Relaxed point defects in HfScN2 (I41/amd)

Each is one defect in a periodic cell, named by the atoms that it adds and removes. Nearby atoms may have rearranged, and its site needn't be the most stable one. Unless it was free, the lattice is the bulk crystal's, which may come from another functional.

One N vacancy (Hf20N39Sc20), relaxed in r2SCAN:
79
Lattice="-9.0002 4.5001 0 -4.5001 -9.0002 0 4.5001 0 9.028" pbc="T T T"
Sc -6.742 -6.757 0.018
Sc -11.259 -2.256 0.019
N -8.996 -2.258 0.007
Sc -6.751 -2.249 0.006
N -4.505 -2.244 0.01
Sc -2.241 -2.243 0.017
N -4.5 2.25 0.012
Sc -6.758 2.255 0.018
N -9.005 -4.491 2.248
N -4.509 -4.497 2.247
N -8.992 -0.004 2.244
N -4.496 -0.008 2.243
N -6.747 -6.744 2.271
Hf -4.496 -6.673 2.256
N -2.251 -6.75 2.271
Sc -11.201 -4.505 2.25
Sc -6.764 -4.505 2.251
Sc -2.251 -4.5 2.257
N -6.751 -2.25 2.271
Hf -4.488 -2.261 2.255
N -2.25 -2.25 2.269
Hf -9.012 -2.238 2.254
Sc -6.737 0.004 2.256
Sc -2.3 0.004 2.253
Hf -9.004 2.173 2.256
N -6.754 2.245 2.272
Hf -4.5 2.25 2.257
N -4.503 -6.751 4.505
Hf -2.26 -6.76 4.499
Sc -9.005 -4.505 4.525
N -6.747 -4.493 4.529
Sc -4.496 -4.504 4.519
N -2.25 -4.5 4.532
Sc -0.005 -4.499 4.518
N -8.994 -2.254 4.501
Hf -6.75 -2.253 4.505
N -4.507 -2.246 4.502
Hf -2.24 -2.242 4.5
N 0.003 -2.25 4.505
N -6.752 -0.007 4.53
Sc -4.497 0.006 4.519
N -2.253 -0.004 4.527
N 2.251 0.003 4.524
Hf -2.242 2.242 4.498
Hf -6.758 2.262 4.499
N -4.501 2.251 4.499
Sc 0.001 0.001 4.596
Sc -4.499 -6.744 6.772
N -2.249 -6.748 6.758
Sc 0 -6.745 6.78
N -8.995 -4.501 6.786
Hf -6.751 -4.506 6.782
N -4.494 -4.496 6.781
Hf -2.252 -4.503 6.772
N 0 -4.498 6.78
N -6.75 -2.25 6.753
N -2.251 -2.251 6.76
Sc -0.001 -2.257 6.772
Sc -4.5 -2.25 6.771
Hf -6.748 0.005 6.767
N -4.504 -0.007 6.78
Hf -2.254 0.004 6.77
N -0.006 0.001 6.782
Hf 2.255 0 6.781
N -6.75 2.248 6.76
Sc -4.501 2.246 6.779
N -2.25 2.251 6.759
N -0.002 -6.742 9.025
Hf -9.001 -4.502 8.993
N -6.743 -4.496 9.009
Hf -4.508 -4.508 9.024
N -2.246 -4.495 9.008
Hf 0.006 -4.507 9.024
N -6.75 -0.001 9.006
Hf -4.507 0.01 9.024
N -2.255 -0.006 9.013
Hf 0.01 0.006 9.017
N 2.245 -0.002 9.017
N -4.498 2.243 9.026
